Relaxed crystal structures

Lu2Fe2Ga2C (C2/m), relaxed in r2SCAN:
{"group": "C2/m", "cell": {"a": 10.752, "b": 3.531, "c": 7.16, "beta": 124.94}, "sites": [["Lu", "4i", 0.4359, 0, 0.7264], ["Fe", "4i", 0.1957, 0, 0.0665], ["Ga", "4i", 0.1408, 0, 0.6636], ["C", "2a", 0, 0, 0]]}

Mn2FeGa (Cmcm), relaxed in r2SCAN:
{"group": "Cmcm", "cell": {"a": 5.575, "b": 8.894, "c": 4.264}, "sites": [["Mn", "8g", 0.2484, 0.5993, 0.25], ["Fe", "4c", 0, 0.8572, 0.25], ["Ga", "4c", 0, 0.34, 0.25]]}

Mn2FeGaC (C2/m), relaxed in r2SCAN:
{"group": "C2/m", "cell": {"a": 5.662, "b": 5.63, "c": 3.83, "beta": 93.85}, "sites": [["Mn", "4e", 0.25, 0.25, 0], ["Fe", "2c", 0, 0, 0.5], ["Ga", "2d", 0, 0.5, 0.5], ["C", "2a", 0, 0, 0]]}

Mn2FePt4Ga (I4/mmm), relaxed in r2SCAN:
{"group": "I4/mmm", "cell": {"a": 4.017, "c": 14.376}, "sites": [["Fe", "2a", 0, 0, 0], ["Ga", "2b", 0, 0, 0.5], ["Mn", "4e", 0, 0, 0.2501], ["Pt", "8g", 0, 0.5, 0.1208]]}

Mn2FeIr4Ga (I4/mmm), relaxed in r2SCAN:
{"group": "I4/mmm", "cell": {"a": 4.247, "c": 12.25}, "sites": [["Fe", "2a", 0, 0, 0], ["Ga", "2b", 0, 0, 0.5], ["Mn", "4e", 0, 0, 0.2486], ["Ir", "8g", 0, 0.5, 0.1213]]}

Mn3FePt5Ga (P4/nmm), relaxed in r2SCAN:
{"group": "P4/nmm", "origin": 2, "cell": {"a": 4.015, "c": 18.047}, "sites": [["Mn", "2c", 0.25, 0.25, -0.0001], ["Fe", "2c", 0.25, 0.25, 0.199], ["Mn", "2c", 0.25, 0.25, 0.3987], ["Mn", "2c", 0.25, 0.25, 0.6017], ["Ga", "2c", 0.25, 0.25, 0.8004], ["Pt", "4f", 0.75, 0.25, 0.1029], ["Pt", "4f", 0.75, 0.25, 0.2956], ["Pt", "2b", 0.75, 0.25, 0.5]]}

RbFeGaAs2 (I-4m2), relaxed in r2SCAN:
{"group": "I-4m2", "cell": {"a": 4.017, "c": 14.95}, "sites": [["Rb", "2a", 0, 0, 0], ["Fe", "2c", 0, 0.5, 0.25], ["Ga", "2d", 0, 0.5, 0.75], ["As", "4e", 0, 0, 0.352]]}

FeGa3 (P42/mnm), relaxed in r2SCAN:
{"group": "P4_2/mnm", "cell": {"a": 6.185, "c": 6.495}, "sites": [["Fe", "4f", 0.343, 0.343, 0], ["Ga", "4c", 0, 0.5, 0], ["Ga", "8j", 0.1553, 0.1553, 0.2637]]}

La2Fe2Ga2C (C2/m), relaxed in r2SCAN:
{"group": "C2/m", "cell": {"a": 11.394, "b": 4.235, "c": 7.35, "beta": 130.42}, "sites": [["La", "4i", 0.4415, 0, 0.7093], ["Fe", "4i", 0.1922, 0, 0.093], ["Ga", "4i", 0.1665, 0, 0.7303], ["C", "2a", 0, 0, 0]]}

Y2Fe2Ga2C (C2/m), relaxed in r2SCAN:
{"group": "C2/m", "cell": {"a": 10.878, "b": 3.707, "c": 7.228, "beta": 126.03}, "sites": [["Y", "4i", 0.4368, 0, 0.7208], ["Fe", "4i", 0.1953, 0, 0.0696], ["Ga", "4i", 0.145, 0, 0.6748], ["C", "2a", 0, 0, 0]]}

Fe2MnGa (P4/mmm), relaxed in r2SCAN:
{"group": "P4/mmm", "cell": {"a": 3.588, "c": 3.919}, "sites": [["Ga", "1a", 0, 0, 0], ["Mn", "1c", 0.5, 0.5, 0], ["Fe", "2e", 0, 0.5, 0.5]]}
